Relaxed structures from a DFT study of an O vacancy in a stack of amorphous Al2O3 between TiN(001) electrodes with 5.2 more O per nm²

They can include metastable forms and reference structures, such as a clean host or a free molecule. Learned potentials proposed many of the starting structures, and made any amorphous part.

A periodic cell (Al68N65O113Ti65), relaxed in r2SCAN:
311
Lattice="10.79 0 0 0 10.79 0 0.1492 -0.0123 27.499" pbc="T T T"
N 5.216 1.296 0.112
N 2.706 2.964 0.14
N 6.851 3.756 0.085
Ti 8.842 4.144 0.051
N 0.195 4.596 0.104
Ti 2.353 4.991 0.072
N 4.356 5.44 0.072
N 8.502 6.349 0.112
Ti 10.652 6.842 0.103
Ti 8.089 8.472 0.093
N 0.998 0.529 0.166
N 9.368 2.156 0.184
N 1.862 7.152 0.234
N 5.967 7.938 0.197
N 10.144 8.826 0.211
N 3.515 9.603 0.205
N 7.666 10.429 0.197
Ti 9.757 0.085 0.292
N 8.895 4.231 2.149
N 9.74 0.087 2.223
N 3.113 0.906 2.204
Ti 5.17 1.339 2.201
N 7.247 1.733 2.191
N 0.619 2.569 2.201
Ti 2.716 2.963 2.225
N 4.762 3.386 2.221
Ti 6.798 3.762 2.209
Ti 0.209 4.616 2.205
N 2.28 5.043 2.183
Ti 4.357 5.443 2.235
N 6.41 5.874 2.156
Ti 8.472 6.291 2.199
N 10.574 6.713 2.197
N 3.928 7.534 2.223
Ti 5.956 7.953 2.233
N 8.066 8.381 2.194
N 1.445 9.22 2.236
N 5.577 10.036 2.209
Ti 1.072 0.531 2.281
Ti 9.325 2.195 2.255
Ti 1.896 7.152 2.261
Ti 10.168 8.774 2.292
Ti 3.53 9.622 2.251
Ti 7.593 10.469 2.278
Ti 9.735 0.078 4.3
N 5.173 1.319 4.327
N 9.319 2.155 4.348
N 2.683 2.981 4.334
N 6.824 3.809 4.327
Ti 8.896 4.232 4.312
N 0.189 4.645 4.326
Ti 2.271 5.053 4.318
Ti 6.404 5.874 4.319
N 8.485 6.302 4.324
Ti 10.563 6.718 4.309
N 5.994 7.958 4.341
Ti 8.067 8.374 4.319
Ti 1.435 9.205 4.347
N 3.507 9.618 4.346
N 1.025 0.494 4.352
Ti 3.101 0.91 4.357
Ti 7.24 1.737 4.355
Ti 0.611 2.576 4.367
Ti 4.758 3.4 4.367
N 4.339 5.464 4.35
N 1.848 7.129 4.355
Ti 3.919 7.533 4.375
N 10.147 8.791 4.376
Ti 5.581 10.03 4.356
N 7.654 10.454 4.357
N 9.733 0.076 6.449
Ti 1.007 0.472 6.441
Ti 5.163 1.302 6.432
Ti 9.333 2.136 6.446
Ti 2.663 2.98 6.438
Ti 0.173 4.673 6.429
Ti 8.506 6.339 6.434
Ti 6.017 7.97 6.433
Ti 3.502 9.617 6.434
Ti 7.671 10.441 6.437
N 3.087 0.902 6.493
N 7.245 1.731 6.481
N 0.599 2.577 6.497
N 4.745 3.394 6.497
Ti 6.832 3.814 6.455
N 8.902 4.234 6.48
N 2.249 5.06 6.486
Ti 4.32 5.478 6.473
N 6.413 5.89 6.478
N 10.545 6.725 6.457
Ti 1.796 7.139 6.468
N 3.918 7.546 6.504
N 8.069 8.382 6.489
Ti 10.129 8.787 6.48
N 1.42 9.204 6.48
N 5.583 10.032 6.484
N 1.042 0.496 8.497
N 5.149 1.314 8.494
N 9.328 2.158 8.482
N 2.666 2.968 8.514
N 6.831 3.808 8.501
N 4.331 5.484 8.531
N 8.464 6.333 8.512
N 1.803 7.124 8.489
N 6.014 7.963 8.515
N 10.108 8.802 8.54
N 3.501 9.613 8.505
N 7.661 10.456 8.549
N 0.154 4.681 8.57
Ti 3.076 0.871 8.7
Ti 7.255 1.682 8.676
Ti 0.62 2.563 8.678
Ti 4.684 3.325 8.653
Ti 8.924 4.226 8.658
Ti 6.48 5.938 8.693
Ti 3.933 7.59 8.663
Ti 2.172 5.1 8.751
Ti 1.426 9.186 8.812
Ti 5.559 10.034 8.752
Ti 9.784 0.098 8.897
Ti 8.018 8.445 8.871
Ti 10.45 6.766 8.993
O 7.185 1.937 10.472
O 4.855 3.599 10.51
O 8.657 4.134 10.549
O 2.502 5.178 10.523
O 6.299 5.59 10.499
O 3.93 7.313 10.537
O 1.576 8.986 10.521
O 10.018 0.18 10.574
O 3.12 0.924 10.616
O 0.585 2.63 10.598
O 5.507 9.949 10.552
Al 4.413 5.524 10.743
O 10.128 6.907 10.711
Al 6.775 3.778 10.828
O 7.883 8.532 10.796
Al 10.012 3.458 11.493
Al 1.976 1.915 11.632
Al 2.648 8.095 11.57
Al 4.37 0.155 11.751
Al 9.237 7.973 11.836
Al 6.831 9.644 11.936
Al 7.328 1.485 12.239
O 2.676 3.388 12.262
Al 1.908 5.004 12.288
Al 10.092 0.092 12.401
O 9.094 2.262 12.442
O 3.583 9.392 12.363
O 8.261 10.674 12.38
O 5.979 0.335 12.53
O 6.391 3.114 12.508
O 0.158 4.563 12.473
O 4.476 5.253 12.491
O 10.425 9.102 12.532
O 1.977 6.8 12.555
O 1.031 0.902 12.704
Al 4.5 3.33 12.686
O 4.015 1.499 12.95
O 6.037 8.578 13.226
O 8.602 7.784 13.517
Al 4.386 8.777 13.81
Al 9.285 2.477 14.197
Al 4.828 5.659 14.225
Al 10.4 8.349 14.156
O 10.017 0.58 14.253
O 8.936 4.266 14.318
Al 10.768 4.663 14.349
O 1.912 4.964 14.316
Al 1.947 6.864 14.444
O 3.831 7.19 14.392
O 1.45 8.632 14.418
Al 0.965 1.293 14.49
O 4.426 3.895 14.493
O 6.54 6.134 14.508
O 10.687 6.559 14.45
Al 7.109 7.973 14.519
O 0.159 2.862 14.626
Al 4.022 1.073 14.672
O 2.574 2.031 14.92
O 3.828 10.081 14.926
O 7.973 1.627 15.021
Al 2.82 3.726 15.258
Al 7.804 5.16 15.275
O 7.377 9.728 15.316
Al 8.82 10.73 15.392
Al 2.243 9.565 15.634
O 9.844 9.114 15.667
O 1.31 0.208 15.898
O 5.187 1.501 15.934
Al 6.731 2.299 15.986
O 1.514 6.833 16.219
O 6.065 7.978 16.197
O 6.94 4.001 16.283
O 8.654 6.367 16.313
Al 10.52 6.473 16.279
O 10.665 4.737 16.378
O 4.319 5.543 16.531
O 2.33 3.715 17.013
Al 6.867 9.381 16.974
O 8.862 0.141 17.248
Al 5.411 6.69 17.156
O 2.728 8.849 17.196
Al 9.771 9.274 17.44
Al 0.6 3.653 17.501
Al 1.29 0.723 17.638
O 10.774 1.99 17.575
O 6.929 1.919 17.749
O 3.25 0.893 17.81
Al 5.051 1.462 17.819
Al 1.682 7.451 17.824
O 10.507 7.522 17.832
Al 3.568 4.708 17.902
Al 8.226 6.782 17.986
O 8.123 8.554 17.952
O 0.489 9.945 18.046
O 5.626 10.199 18.024
O 4.829 3.347 18.179
Al 6.825 3.857 18.15
O 6.693 5.895 18.151
Al 4.077 9.258 18.196
Al 8.99 1.694 18.276
O 8.689 3.546 18.372
O 2.303 5.913 18.518
O 4.659 7.601 18.484
O 0.358 3.987 19.315
O 9.161 6.226 19.442
O 1.433 0.764 19.549
Al 3.164 1.039 19.608
Al 9.444 4.482 19.63
O 1.39 7.919 19.632
O 4.984 1.272 19.747
O 4.282 5.276 19.789
Al 0.902 9.837 19.779
O 3.644 9.911 19.791
O 6.579 3.792 19.906
Al 10.413 7.483 19.904
O 9.201 1.242 20.103
Al 4.82 3.363 20.147
Al 5.244 6.897 20.067
O 3.032 2.787 20.187
Al 2.731 6.275 20.192
O 9.965 9.27 20.162
Al 5.602 10.292 20.181
O 6.181 8.519 20.344
Al 1.495 3.485 20.629
Al 8.757 10.355 21.05
O 7.037 0.174 21.143
O 3.707 7.477 21.082
O 8.887 3.996 21.235
O 1.824 5.147 21.226
O 6.497 6.216 21.245
O 1.586 9.84 21.432
Al 6.869 4.425 21.522
Al 9.568 2.298 21.568
O 10.614 6.881 21.642
Al 3.31 9.177 21.593
O 0.509 2.655 21.842
Al 6.901 7.86 21.811
O 5.32 3.467 21.934
O 4.838 10.05 21.872
O 8.428 8.695 22.051
O 9.686 0.335 22.518
Al 5.906 0.381 22.62
Al 0.902 5.784 22.552
Al 0.593 10.454 22.756
Al 9.701 7.796 22.872
O 8.912 2.573 23.268
O 7.255 4.687 23.264
O 4.628 1.348 23.39
O 2.733 3.453 23.431
Al 4.469 3.319 23.539
O 6.368 7.729 23.515
O 0.161 8.892 23.523
O 2.966 9.459 23.457
O 1.512 0.92 23.577
Al 1.191 2.736 23.63
O 0.129 4.56 23.609
O 1.97 6.748 23.581
Al 8.977 4.426 23.677
O 9.023 6.433 23.739
O 7.213 10.596 23.702
O 4.635 5.283 23.828
Al 3.211 0.393 24.002
Al 8.511 1.013 23.955
Al 6.234 5.954 24.006
Al 1.787 8.39 24.249
Al 3.218 5.916 24.592
Al 6.911 9.033 24.642
O 0.647 2.849 25.439
O 4.989 3.245 25.357
O 9.195 4.531 25.527
Al 0.331 4.75 25.532
Al 8.76 6.491 25.547
O 3.759 7.341 25.513
O 8.099 1.364 25.596
O 6.916 6.038 25.621
O 8.255 8.335 25.59
O 5.682 9.73 25.639
O 3.234 0.772 25.677
O 2.144 5.065 25.682
O 10.644 6.555 25.754
O 1.533 9.153 25.753
Ti 4.982 3.307 27.081
Ti 7.493 1.627 27.268
Ti 0.752 2.49 27.29
Ti 4.005 7.538 27.276
Ti 3.257 0.899 27.395
Ti 5.678 9.991 27.385
Ti 6.49 5.905 27.486
Ti 1.59 9.245 27.483

A periodic cell (Al68N65O113Ti65), relaxed in r2SCAN:
311
Lattice="10.79 0 0 0 10.79 0 0.1492 -0.0123 27.499" pbc="T T T"
Ti 6.337 5.851 0.005
N 5.184 1.26 0.141
Ti 0.594 2.474 0.141
N 0.173 4.569 0.142
Ti 2.299 4.967 0.089
N 4.33 5.404 0.12
N 8.477 6.284 0.146
Ti 10.623 6.771 0.115
Ti 8.07 8.402 0.073
N 0.984 0.465 0.186
N 9.344 2.119 0.19
N 2.675 2.922 0.165
N 6.814 3.752 0.166
Ti 8.838 4.174 0.185
N 5.958 7.874 0.231
N 10.126 8.777 0.223
N 3.489 9.559 0.235
N 7.649 10.4 0.178
Ti 9.733 0.025 0.304
N 1.842 7.094 0.252
N 9.719 0.044 2.233
N 3.095 0.866 2.23
Ti 5.153 1.294 2.228
N 7.223 1.694 2.215
N 0.6 2.529 2.182
N 4.739 3.351 2.247
Ti 6.758 3.737 2.248
N 8.876 4.198 2.215
N 2.262 5.01 2.21
N 6.388 5.84 2.194
Ti 8.447 6.266 2.245
N 10.555 6.68 2.217
Ti 5.941 7.911 2.249
N 8.047 8.344 2.214
N 5.561 9.995 2.232
Ti 1.067 0.448 2.303
Ti 9.268 2.145 2.273
Ti 2.729 2.925 2.26
Ti 0.199 4.626 2.255
Ti 4.33 5.419 2.261
Ti 1.881 7.124 2.283
N 3.913 7.498 2.252
Ti 10.147 8.725 2.306
N 1.43 9.176 2.253
Ti 3.515 9.583 2.261
Ti 7.58 10.42 2.288
Ti 9.72 0.044 4.313
N 5.158 1.287 4.348
Ti 0.596 2.538 4.34
Ti 8.88 4.199 4.326
Ti 2.259 5.025 4.345
Ti 10.545 6.691 4.333
Ti 8.045 8.347 4.343
N 1.011 0.458 4.371
Ti 3.092 0.875 4.382
Ti 7.225 1.701 4.376
N 9.301 2.122 4.369
N 2.671 2.949 4.357
Ti 4.741 3.371 4.393
N 6.807 3.778 4.36
N 0.176 4.616 4.36
N 4.323 5.435 4.375
Ti 6.387 5.852 4.357
N 8.47 6.274 4.358
N 1.834 7.099 4.376
Ti 3.91 7.506 4.402
N 5.981 7.927 4.362
N 10.132 8.761 4.391
Ti 1.426 9.176 4.369
N 3.494 9.586 4.366
Ti 5.567 9.992 4.378
N 7.639 10.422 4.37
Ti 0.166 4.647 6.446
N 9.722 0.052 6.461
Ti 0.996 0.446 6.454
N 3.077 0.877 6.508
Ti 5.157 1.279 6.451
N 7.236 1.706 6.501
Ti 9.321 2.11 6.462
N 0.59 2.551 6.495
Ti 2.654 2.954 6.452
N 4.734 3.369 6.521
Ti 6.817 3.787 6.479
N 8.892 4.209 6.499
N 2.238 5.035 6.505
Ti 4.308 5.453 6.496
N 6.402 5.866 6.502
Ti 8.495 6.315 6.456
N 10.536 6.7 6.479
Ti 1.786 7.116 6.486
N 3.908 7.522 6.523
Ti 6.006 7.946 6.455
N 8.058 8.358 6.507
Ti 10.119 8.762 6.497
N 1.41 9.18 6.497
Ti 3.492 9.593 6.454
N 5.573 10.008 6.502
Ti 7.661 10.418 6.455
N 1.035 0.479 8.504
N 5.144 1.295 8.51
N 9.325 2.141 8.49
N 2.657 2.947 8.525
N 6.823 3.786 8.522
N 4.325 5.465 8.547
N 8.457 6.312 8.527
N 1.795 7.106 8.507
N 6.007 7.944 8.534
N 3.496 9.593 8.521
N 0.148 4.655 8.582
N 10.101 8.783 8.553
N 7.655 10.436 8.559
Ti 3.071 0.852 8.708
Ti 7.241 1.662 8.701
Ti 0.619 2.54 8.722
Ti 4.678 3.309 8.682
Ti 8.92 4.205 8.675
Ti 6.471 5.92 8.705
Ti 3.925 7.571 8.678
Ti 2.171 5.08 8.769
Ti 1.418 9.168 8.825
Ti 5.555 10.013 8.764
Ti 9.776 0.08 8.899
Ti 8.013 8.425 8.889
Ti 10.447 6.745 9.002
O 7.183 1.925 10.49
O 4.853 3.59 10.533
O 2.511 5.17 10.531
O 6.299 5.579 10.513
O 3.932 7.311 10.547
O 1.575 8.988 10.53
O 10.017 0.18 10.57
O 3.127 0.912 10.612
O 0.6 2.619 10.612
O 8.659 4.125 10.559
O 5.524 9.953 10.562
O 10.128 6.893 10.716
Al 6.78 3.771 10.845
Al 4.418 5.527 10.775
O 7.888 8.525 10.799
Al 10.024 3.461 11.504
Al 2.655 8.107 11.58
Al 2.018 1.906 11.662
Al 4.386 0.154 11.751
Al 9.245 7.968 11.839
Al 6.841 9.648 11.947
Al 7.334 1.484 12.267
O 2.682 3.399 12.27
Al 1.919 5.013 12.3
Al 10.097 0.099 12.398
O 9.109 2.258 12.436
O 3.598 9.399 12.357
O 8.267 10.679 12.372
O 6.401 3.115 12.522
O 0.169 4.575 12.461
O 4.476 5.26 12.518
O 1.977 6.808 12.539
O 10.427 9.11 12.516
O 5.981 0.335 12.555
O 1.042 0.893 12.696
Al 4.509 3.348 12.694
O 4.004 1.507 12.921
O 6.047 8.575 13.21
O 8.612 7.787 13.508
Al 4.404 8.785 13.806
Al 10.414 8.37 14.147
O 10.029 0.589 14.241
Al 9.304 2.49 14.189
O 8.953 4.277 14.294
Al 10.781 4.681 14.341
O 1.926 4.981 14.3
Al 4.822 5.665 14.29
O 10.703 6.578 14.417
Al 1.951 6.89 14.421
O 3.828 7.209 14.377
O 1.464 8.662 14.377
Al 0.974 1.292 14.479
O 4.431 3.885 14.498
O 6.55 6.142 14.485
Al 7.12 7.978 14.505
O 0.183 2.872 14.602
Al 4.042 1.08 14.652
O 2.584 2.023 14.898
O 3.845 10.095 14.91
O 7.984 1.643 14.991
Al 2.816 3.716 15.225
Al 7.82 5.18 15.248
O 7.401 9.747 15.272
Al 8.84 10.74 15.383
Al 2.258 9.573 15.614
O 9.861 9.121 15.661
O 1.318 0.211 15.876
O 5.216 1.528 15.892
Al 6.754 2.334 15.959
O 6.086 8.004 16.147
Al 10.529 6.501 16.249
O 1.51 6.889 16.184
O 6.962 4.029 16.257
O 10.697 4.762 16.331
O 8.674 6.385 16.279
O 4.372 5.594 16.47
Al 6.881 9.412 16.93
O 2.37 3.746 16.975
Al 5.454 6.734 17.14
O 8.88 0.16 17.224
O 2.762 8.873 17.174
Al 9.773 9.291 17.445
O 10.792 2.016 17.527
Al 0.635 3.672 17.451
Al 1.286 0.728 17.612
O 6.967 1.957 17.72
O 3.279 0.884 17.769
Al 5.096 1.447 17.767
Al 1.687 7.498 17.789
O 10.497 7.525 17.811
Al 3.612 4.758 17.853
O 8.115 8.567 17.921
O 5.641 10.287 17.907
Al 8.266 6.797 17.962
O 0.525 9.931 18.009
O 4.873 3.383 18.132
Al 6.85 3.906 18.139
O 6.729 5.911 18.111
Al 4.112 9.353 18.151
Al 8.976 1.736 18.251
O 8.702 3.604 18.355
O 2.339 5.961 18.44
O 4.728 7.698 18.439
O 0.411 4.037 19.238
O 9.174 6.24 19.435
O 1.445 0.762 19.51
Al 3.173 1.048 19.559
Al 9.504 4.499 19.607
O 1.405 7.913 19.6
O 5.006 1.337 19.702
O 4.313 5.358 19.701
Al 0.906 9.845 19.759
O 3.71 9.97 19.77
O 6.597 3.813 19.924
Al 10.418 7.5 19.877
O 9.178 1.33 20.02
Al 5.224 7.027 20.04
O 3.03 2.809 20.08
Al 4.815 3.305 20.057
Al 2.747 6.337 20.114
O 9.967 9.275 20.071
Al 5.611 10.41 20.27
O 6.143 8.637 20.393
Al 1.525 3.539 20.555
O 3.709 7.534 21.042
Al 8.794 10.401 21.031
O 7.073 0.231 21.178
O 1.887 5.187 21.166
O 6.439 6.326 21.193
O 9.181 4.067 21.265
O 1.648 9.817 21.392
Al 6.541 4.565 21.486
Al 9.695 2.171 21.613
O 10.655 6.914 21.625
Al 3.361 9.233 21.578
O 0.637 2.681 21.801
Al 6.892 7.945 21.838
O 5.128 3.536 21.87
O 4.796 10.242 21.904
O 8.468 8.695 21.983
O 9.926 0.4 22.191
Al 0.997 5.846 22.494
Al 0.652 10.482 22.69
Al 6.048 0.384 22.751
Al 9.727 7.843 22.843
Al 9.079 4.605 23.022
O 7.26 4.72 23.098
O 9.15 2.752 23.301
O 1.638 0.919 23.51
O 4.718 1.421 23.463
O 0.155 4.699 23.545
O 6.379 7.659 23.531
O 0.21 8.915 23.49
O 3.03 9.441 23.46
Al 1.218 2.697 23.557
Al 4.456 3.302 23.559
O 2.716 3.545 23.562
O 2.041 6.747 23.581
O 9.012 6.435 23.666
O 4.675 5.231 23.833
O 7.154 10.385 23.759
Al 3.315 0.38 23.968
Al 6.258 5.919 24.005
Al 1.82 8.397 24.203
Al 3.205 5.785 24.576
Al 6.884 8.982 24.669
Al 9.254 2.632 25.03
O 0.318 2.761 25.259
O 4.918 3.269 25.429
Al 0.297 4.723 25.451
Al 8.728 6.401 25.493
O 3.795 7.19 25.544
O 7.905 1.722 25.641
O 9.178 4.375 25.583
O 6.93 5.916 25.622
O 8.214 8.214 25.634
O 3.238 0.708 25.67
O 2.084 5.003 25.702
O 5.609 9.578 25.713
O 10.564 6.473 25.758
O 1.559 9.037 25.764
Ti 4.921 3.299 27.139
Ti 7.408 1.635 27.337
Ti 4.004 7.47 27.273
Ti 3.237 0.848 27.379
Ti 5.663 9.942 27.41
Ti 1.575 9.188 27.485
